Relaxed surfaces of PtPb (P63/mmc)

Miller indices refer to the conventional cell with roughly a = 4.2 Å, c = 5.5 Å. A slab's termination, or an adsorbate's site, needn't be the most stable one. Unless it was free, the lattice is the bulk crystal's, which may come from another functional.

A (10-10) slab (4 Pb and 4 Pt atoms), relaxed in r2SCAN:
8
Lattice="4.3225 0 0 0 5.517 0 0 0 20.659" pbc="T T F"
Pb 0 4.138 7.366
Pt 2.161 2.77 8.606
Pt 2.161 5.505 8.606
Pb 0 1.379 9.603
Pb 2.161 4.138 11.056
Pt 0 0.012 12.053
Pt 0 2.747 12.053
Pb 2.161 1.379 13.293

A (10-10) slab with H added as an adsorbate (1 H, 8 Pb and 8 Pt atoms), relaxed in r2SCAN with the first 8 atoms held:
17
Lattice="4.3225 5.517 0 -4.3225 5.517 0 0 0 20.659" pbc="T T F"
Pb 0 4.138 6.116
Pb 0 9.655 6.116
Pt -2.161 2.77 7.356
Pt 2.161 2.77 7.356
Pt -2.161 5.505 7.356
Pt 2.161 5.505 7.356
Pb 0 1.379 8.353
Pb 0 6.896 8.353
Pb -2.176 4.138 9.787
Pb 2.176 4.138 9.787
Pt 0 2.745 10.805
Pt 0 5.53 10.805
Pt 0 0.023 10.998
Pt 0 8.252 10.998
H 0.001 9.655 12.04
Pb -2.161 6.896 12.13
Pb 2.161 6.896 12.13

A (10-10) slab with S added as an adsorbate (8 Pb, 8 Pt and 1 S atoms), relaxed in r2SCAN with the first 8 atoms held:
17
Lattice="4.3225 5.517 0 -4.3225 5.517 0 0 0 20.659" pbc="T T F"
Pb 0 4.138 6.116
Pb 0 9.655 6.116
Pt -2.161 2.77 7.356
Pt 2.161 2.77 7.356
Pt -2.161 5.505 7.356
Pt 2.161 5.505 7.356
Pb 0 1.379 8.353
Pb 0 6.896 8.353
Pb -2.14 4.138 9.77
Pb 2.134 4.138 9.77
Pt -0.003 0.073 10.827
Pt -0.003 8.202 10.827
Pt -0.003 2.773 10.899
Pt -0.003 5.503 10.899
Pb -2.164 6.897 12.271
Pb 2.158 6.895 12.271
S -0.01 9.655 12.67

A (10-10) slab with S added as an adsorbate (8 Pb, 8 Pt and 1 S atoms), relaxed in r2SCAN with the first 8 atoms held:
17
Lattice="4.3225 5.517 0 -4.3225 5.517 0 0 0 20.659" pbc="T T F"
Pb 0 4.138 6.116
Pb 0 9.655 6.116
Pt -2.161 2.77 7.356
Pt 2.161 2.77 7.356
Pt -2.161 5.505 7.356
Pt 2.161 5.505 7.356
Pb 0 1.379 8.353
Pb 0 6.896 8.353
Pb 2.161 4.189 9.736
Pb -2.161 3.914 9.845
Pt -0.017 5.466 10.868
Pt 0.017 10.983 10.868
Pt 0.171 2.642 11.018
Pt -0.171 8.159 11.018
Pb 2.161 6.85 12.08
S -2.161 8.238 12.383
Pb -2.161 5.645 12.665
